Relaxed surfaces of Sc2HfO5 (Cmcm)

Miller indices refer to the conventional cell with roughly a = 4.0 Å, b = 10.4 Å, c = 10.6 Å. A slab's termination, or an adsorbate's site, needn't be the most stable one. Unless it was free, the lattice is the bulk crystal's, which may come from another functional.

A (110) slab (6 Hf, 30 O and 12 Sc atoms), relaxed in r2SCAN:
48
Lattice="5.5638 0 0 0 10.4873 0 0 0 24.5641" pbc="T T F"
O 1.442 0.861 7.529
O 1.442 4.383 7.529
O 2.044 7.866 7.854
Hf 2.379 2.622 8.074
Sc 2.833 5.88 8.182
Sc 2.833 9.851 8.182
O 3.832 1.233 8.432
O 3.832 4.011 8.432
O 4.743 6.455 8.659
O 4.743 9.276 8.659
Sc 0.049 0.629 9.058
Sc 0.049 4.614 9.058
Hf 0.526 7.866 9.208
O 1.126 2.622 9.599
O 1.613 6.015 9.742
O 1.613 9.716 9.742
O 5.431 0.826 11.164
O 5.431 4.418 11.164
O 0.418 7.866 11.326
Hf 0.965 2.622 11.681
Sc 1.438 5.861 11.797
Sc 1.438 9.87 11.797
O 2.321 1.221 12.178
O 2.321 4.022 12.178
O 3.261 6.465 12.386
O 3.261 9.266 12.386
Sc 4.144 0.618 12.767
Sc 4.144 4.626 12.767
Hf 4.616 7.866 12.883
O 5.163 2.622 13.239
O 0.15 6.07 13.4
O 0.15 9.661 13.4
O 3.968 0.771 14.822
O 3.968 4.472 14.822
O 4.455 7.866 14.965
Hf 5.055 2.622 15.356
Sc 5.532 5.873 15.506
Sc 5.532 9.858 15.506
O 0.838 1.211 15.905
O 0.838 4.032 15.905
O 1.75 6.476 16.132
O 1.75 9.255 16.132
Sc 2.749 0.636 16.382
Sc 2.749 4.608 16.382
Hf 3.202 7.866 16.49
O 3.537 2.622 16.71
O 4.139 6.105 17.035
O 4.139 9.626 17.035

A (011) slab (6 Hf, 30 O and 12 Sc atoms), relaxed in r2SCAN:
48
Lattice="3.9281 0 0 0 14.7777 0 0 0 26.1318" pbc="T T F"
O 0 0.09 7.612
O 1.964 2.56 7.962
Hf 1.964 0.623 8.098
Sc 0 12.642 8.296
O 1.964 13.162 8.44
O 0 10.742 8.667
Sc 1.964 4.165 9.085
O 1.964 6.265 9.12
O 0 4.452 9.602
Sc 0 6.667 9.755
O 1.964 0.519 10.044
O 0 12.775 10.36
O 0 8.5 10.648
Hf 0 10.508 10.601
Sc 1.964 13.254 10.669
O 1.964 3.606 11.215
O 1.964 11.047 11.167
Hf 0 4.11 11.708
O 0 6.116 11.726
Sc 1.964 1.416 11.824
O 0 1.979 12.121
O 1.964 14.212 12.421
Sc 0 7.933 12.692
O 0 10.109 12.845
O 1.964 8.228 13.287
Sc 1.964 10.405 13.44
O 0 4.126 13.711
O 1.964 1.581 14.01
Sc 0 2.144 14.307
O 1.964 12.222 14.406
Hf 1.964 14.228 14.424
O 0 14.732 14.917
O 0 7.291 14.965
Sc 0 5.084 15.463
Hf 1.964 7.83 15.53
O 1.964 9.838 15.484
O 1.964 5.563 15.772
O 0 3.041 16.088
Sc 1.964 11.671 16.377
O 1.964 13.885 16.53
O 0 12.073 17.011
Sc 0 14.173 17.047
O 1.964 7.596 17.464
O 0 5.175 17.692
Sc 1.964 5.696 17.836
Hf 0 2.937 18.033
O 0 1 18.17
O 1.964 3.47 18.52

A (023) slab (8 Hf, 40 O and 16 Sc atoms), relaxed in r2SCAN:
64
Lattice="3.9281 0 0 1.964 18.8116 0 0 0 26.2754" pbc="T T F"
O 3.928 5.927 7.522
O 1.964 11.958 8.021
O 3.928 9.461 8.101
O 1.964 3.33 8.232
Sc 3.928 4.271 8.404
O 1.964 15.853 8.355
Hf 1.964 10.05 8.474
Sc 1.964 13.75 8.772
Sc 3.928 7.289 8.877
Sc 3.928 16.352 8.894
O 3.928 14.176 9.218
Hf 1.964 1.616 9.329
O 1.964 7.938 9.251
O 3.928 18.423 9.296
O 3.928 2.07 9.657
O 3.928 5.417 10.061
O 1.964 10.361 10.41
O 3.928 16.226 10.925
O 1.964 13.65 10.974
O 3.928 7.866 11.236
Sc 1.964 8.468 11.317
O 1.964 1.533 11.355
Hf 3.928 14.231 11.374
Sc 3.928 18.112 11.575
Sc 3.928 1.944 11.871
Hf 3.928 5.886 11.978
Sc 1.964 11.576 11.987
O 1.964 18.546 12.041
O 3.928 12.226 12.167
O 3.928 3.878 12.385
O 1.964 6.43 12.458
O 1.964 9.743 12.954
O 3.928 14.662 13.321
O 3.928 17.975 13.817
O 3.928 1.715 13.891
O 1.964 12.179 14.108
O 3.928 5.859 14.234
Sc 3.928 12.829 14.288
Hf 1.964 18.518 14.298
Sc 3.928 3.649 14.404
Sc 1.964 6.293 14.7
O 1.964 4.06 14.921
Hf 1.964 10.174 14.901
Sc 3.928 15.937 14.958
O 1.964 16.539 15.039
O 3.928 10.755 15.301
O 1.964 8.179 15.351
O 3.928 14.043 15.866
O 3.928 0.176 16.214
O 3.928 3.524 16.618
Hf 1.964 3.978 16.947
O 1.964 5.982 16.98
O 3.928 16.466 17.025
O 1.964 10.229 17.058
Sc 1.964 8.053 17.382
Sc 1.964 17.116 17.398
Sc 3.928 10.655 17.503
Hf 3.928 14.355 17.801
Sc 3.928 1.323 17.872
O 3.928 8.552 17.921
O 1.964 2.263 18.043
O 1.964 14.944 18.175
O 3.928 12.447 18.254
O 1.964 18.478 18.753

A (010) slab (4 Hf, 20 O and 8 Sc atoms), relaxed in r2SCAN:
32
Lattice="3.9281 0 0 0 10.4873 0 0 0 24.4412" pbc="T T F"
O 0 1.103 7.538
O 0 4.141 7.538
Sc 0 5.715 8.596
Sc 0 10.016 8.596
Hf 0 2.622 8.75
O 1.964 6.064 9.055
O 1.964 9.667 9.055
O 0 7.866 9.533
O 1.964 2.622 9.589
O 0 0.791 10.203
O 0 4.453 10.203
Hf 1.964 7.866 10.245
Sc 1.964 0.691 10.814
Sc 1.964 4.553 10.814
O 1.964 6.461 11.704
O 1.964 9.27 11.704
O 1.964 1.218 12.738
O 1.964 4.026 12.738
Sc 1.964 5.934 13.627
Sc 1.964 9.797 13.627
Hf 1.964 2.622 14.196
O 0 6.035 14.238
O 0 9.696 14.238
O 0 2.622 14.909
O 1.964 7.866 14.852
O 1.964 0.821 15.387
O 1.964 4.423 15.387
Hf 0 7.866 15.692
Sc 0 0.471 15.845
Sc 0 4.773 15.845
O 0 6.346 16.903
O 0 9.385 16.903

A (100) slab (12 Hf, 60 O and 24 Sc atoms), relaxed in r2SCAN:
96
Lattice="10.4113 0 0 0 10.4873 0 0 0 24.8202" pbc="T T F"
O 9.984 1.22 7.386
O 9.984 4.024 7.386
O 0.428 6.464 7.386
O 0.428 9.267 7.386
O 7.407 0.882 7.489
O 7.407 4.362 7.489
O 3.004 6.126 7.489
O 3.004 9.605 7.489
Sc 1.487 0.637 7.569
O 2.348 2.622 7.556
Hf 8.509 2.622 7.645
Sc 1.487 4.606 7.569
Sc 8.924 5.881 7.569
Hf 1.902 7.866 7.645
O 8.063 7.866 7.556
Sc 8.924 9.85 7.569
Sc 6.643 0.635 9.399
O 4.695 1.216 9.385
Hf 3.236 2.622 9.378
O 4.695 4.028 9.385
Sc 6.643 4.609 9.399
Sc 3.768 5.879 9.399
O 5.716 6.46 9.385
Hf 7.176 7.866 9.378
O 5.716 9.271 9.385
Sc 3.768 9.852 9.399
O 2.045 0.764 9.474
O 7.87 2.622 9.518
O 2.045 4.48 9.474
O 8.366 6.007 9.474
O 2.541 7.866 9.518
O 8.366 9.724 9.474
Sc 1.44 0.617 11.45
O 7.269 0.827 11.417
O 2.55 2.622 11.38
O 7.269 4.417 11.417
Sc 1.44 4.627 11.45
Sc 8.971 5.86 11.45
O 3.143 6.071 11.417
O 7.862 7.866 11.38
O 3.143 9.66 11.417
Sc 8.971 9.871 11.45
O 9.932 1.222 11.47
Hf 8.486 2.622 11.504
O 9.932 4.022 11.47
O 0.48 6.465 11.47
Hf 1.926 7.866 11.504
O 0.48 9.266 11.47
O 4.726 1.222 13.35
Hf 3.28 2.622 13.316
O 4.726 4.022 13.35
O 5.685 6.465 13.35
Hf 7.131 7.866 13.316
O 5.685 9.266 13.35
Sc 6.646 0.617 13.371
O 2.063 0.827 13.403
O 7.755 2.622 13.44
O 2.063 4.417 13.403
Sc 6.646 4.627 13.371
Sc 3.766 5.86 13.371
O 8.349 6.071 13.403
O 2.656 7.866 13.44
O 8.349 9.66 13.403
Sc 3.766 9.871 13.371
O 7.251 0.764 15.346
O 2.664 2.622 15.302
O 7.251 4.48 15.346
O 3.161 6.007 15.346
O 7.747 7.866 15.302
O 3.161 9.724 15.346
Sc 1.437 0.635 15.421
O 9.901 1.216 15.435
Hf 8.441 2.622 15.442
O 9.901 4.028 15.435
Sc 1.437 4.609 15.421
Sc 8.974 5.879 15.421
O 0.51 6.46 15.435
Hf 1.97 7.866 15.442
O 0.51 9.271 15.435
Sc 8.974 9.852 15.421
Hf 3.303 2.622 17.175
Hf 7.108 7.866 17.175
Sc 6.693 0.637 17.251
O 2.202 0.882 17.331
O 7.554 2.622 17.264
O 2.202 4.362 17.331
Sc 6.693 4.606 17.251
Sc 3.718 5.881 17.251
O 8.21 6.126 17.331
O 2.858 7.866 17.264
O 8.21 9.605 17.331
Sc 3.718 9.85 17.251
O 4.778 1.22 17.434
O 4.778 4.024 17.434
O 5.633 6.464 17.434
O 5.633 9.267 17.434

A (025) slab (12 Hf, 60 O and 24 Sc atoms), relaxed in r2SCAN:
96
Lattice="3.9281 0 0 1.964 28.0617 0 0 0 26.7149" pbc="T T F"
O 3.928 8.667 7.283
O 3.928 23.556 7.54
Sc 1.964 24.294 7.826
O 1.964 6.313 7.946
Sc 3.928 10.439 7.892
O 1.964 2.798 8.129
O 1.964 11.029 8.079
Hf 3.928 6.932 8.221
O 1.964 25.808 8.833
O 1.964 17.499 8.958
Hf 3.928 22.069 9.039
O 1.964 22.661 9.14
Sc 1.964 4.386 9.157
O 3.928 20.158 9.309
Sc 1.964 1.375 9.403
O 3.928 5.129 9.425
O 1.964 13.692 9.373
Sc 3.928 18.061 9.408
O 3.928 0.61 9.499
Sc 1.964 15.565 9.838
O 3.928 11.134 9.912
O 3.928 7.787 9.991
Hf 1.964 11.876 10.064
O 3.928 16.047 10.163
Hf 1.964 26.919 10.561
O 1.964 2.907 10.711
O 3.928 27.433 10.926
O 3.928 22.475 10.973
Sc 3.928 6.127 11.311
Sc 3.928 9.331 11.309
O 1.964 5.537 11.393
O 1.964 9.977 11.364
O 3.928 18.391 11.408
Sc 1.964 23.074 11.488
O 1.964 25.002 11.493
Sc 3.928 20.346 11.745
O 1.964 12.588 12.013
O 1.964 15.906 11.986
O 1.964 20.876 12.021
Hf 3.928 16.526 12.287
Hf 1.964 3.721 12.476
O 3.928 7.705 12.63
O 3.928 4.359 12.847
O 1.964 27.332 12.751
Sc 3.928 27.809 13.133
O 1.964 1.829 13.259
O 3.928 10.318 13.28
Sc 1.964 10.998 13.297
Sc 1.964 14.053 13.417
O 3.928 14.733 13.435
O 1.964 23.223 13.456
Sc 1.964 25.304 13.582
O 3.928 20.693 13.868
O 3.928 25.781 13.964
O 3.928 17.346 14.085
Hf 1.964 21.331 14.239
Hf 3.928 8.525 14.428
O 1.964 4.176 14.694
O 1.964 9.146 14.729
O 1.964 12.464 14.702
Sc 3.928 4.706 14.97
O 1.964 0.05 15.222
Sc 1.964 1.977 15.227
O 3.928 6.661 15.306
O 1.964 19.515 15.322
O 1.964 15.074 15.351
Sc 3.928 15.721 15.405
Sc 3.928 18.924 15.404
O 3.928 2.577 15.742
O 1.964 25.68 15.789
O 1.964 22.144 16.004
Hf 3.928 26.194 16.154
O 3.928 9.004 16.551
Hf 1.964 13.176 16.651
O 3.928 17.264 16.724
O 3.928 13.918 16.803
Sc 1.964 9.486 16.877
O 3.928 24.441 17.216
Sc 3.928 6.991 17.307
O 1.964 11.36 17.342
O 3.928 19.923 17.29
Sc 1.964 23.676 17.312
O 3.928 4.894 17.406
O 1.964 2.39 17.575
Sc 1.964 20.666 17.558
Hf 3.928 2.982 17.676
O 1.964 7.552 17.757
O 3.928 27.305 17.882
Hf 3.928 18.119 18.494
O 1.964 14.022 18.636
O 1.964 22.254 18.586
Sc 3.928 14.612 18.823
O 1.964 18.738 18.769
Sc 1.964 0.757 18.888
O 3.928 1.495 19.175
O 3.928 16.385 19.432

A (001) slab (2 Hf, 10 O and 4 Sc atoms), relaxed in r2SCAN:
16
Lattice="3.9281 0 0 1.964 5.2057 0 0 0 24.236" pbc="T T F"
Sc 3.928 1.33 7.837
O 1.964 1.886 7.782
O 1.964 4.685 8.06
Hf 1.964 3.29 9.433
O 3.928 2.57 9.517
O 1.964 4.734 10.873
O 1.964 2.073 11.298
Sc 3.928 1.447 11.542
Sc 1.964 3.758 12.694
O 3.928 3.132 12.938
O 3.928 0.472 13.363
O 1.964 2.636 14.719
Hf 3.928 1.916 14.803
O 3.928 0.52 16.176
Sc 1.964 3.876 16.399
O 3.928 3.32 16.454

A (130) slab (8 Hf, 40 O and 16 Sc atoms), relaxed in r2SCAN:
64
Lattice="7.8623 0 0 0 10.4873 0 0 0 24.9013" pbc="T T F"
O 4.921 0.862 7.57
O 4.921 4.382 7.57
O 2.414 6.356 7.666
O 2.414 9.375 7.666
O 5.281 7.866 8.145
Sc 3.085 0.502 8.424
Sc 3.085 4.741 8.424
Hf 5.513 2.622 8.479
Hf 3.257 7.866 8.584
Sc 5.892 5.918 8.762
Sc 5.892 9.813 8.762
O 3.691 2.622 9.25
O 6.663 1.23 9.44
O 6.663 4.014 9.44
O 4.129 5.958 9.679
O 4.129 9.773 9.679
O 1.876 0.831 10.088
O 1.876 4.413 10.088
O 7.246 6.462 10.165
O 7.246 9.269 10.165
O 2.288 7.866 10.494
Sc 7.846 0.626 10.913
Sc 7.846 4.617 10.913
Hf 2.625 2.622 11.051
Hf 0.339 7.866 11.256
Sc 2.987 5.882 11.398
Sc 2.987 9.849 11.398
O 0.721 2.622 11.813
O 3.599 1.22 12.113
O 3.599 4.024 12.113
O 1.109 6.068 12.201
O 1.109 9.663 12.201
O 6.79 0.825 12.7
O 6.79 4.419 12.7
O 4.3 6.464 12.788
O 4.3 9.267 12.788
O 7.178 7.866 13.088
Sc 4.912 0.639 13.503
Sc 4.912 4.605 13.503
Hf 7.561 2.622 13.646
Hf 5.274 7.866 13.85
Sc 0.054 5.87 13.988
Sc 0.054 9.861 13.988
O 5.611 2.622 14.407
O 0.653 1.218 14.736
O 0.653 4.026 14.736
O 6.023 6.074 14.813
O 6.023 9.657 14.813
O 3.771 0.714 15.222
O 3.771 4.53 15.222
O 1.237 6.474 15.461
O 1.237 9.257 15.461
O 4.209 7.866 15.651
Sc 2.007 0.674 16.139
Sc 2.007 4.569 16.139
Hf 4.642 2.622 16.317
Hf 2.386 7.866 16.422
Sc 4.814 5.746 16.477
Sc 4.814 9.985 16.477
O 2.618 2.622 16.756
O 5.485 1.112 17.235
O 5.485 4.131 17.235
O 2.978 6.105 17.331
O 2.978 9.626 17.331
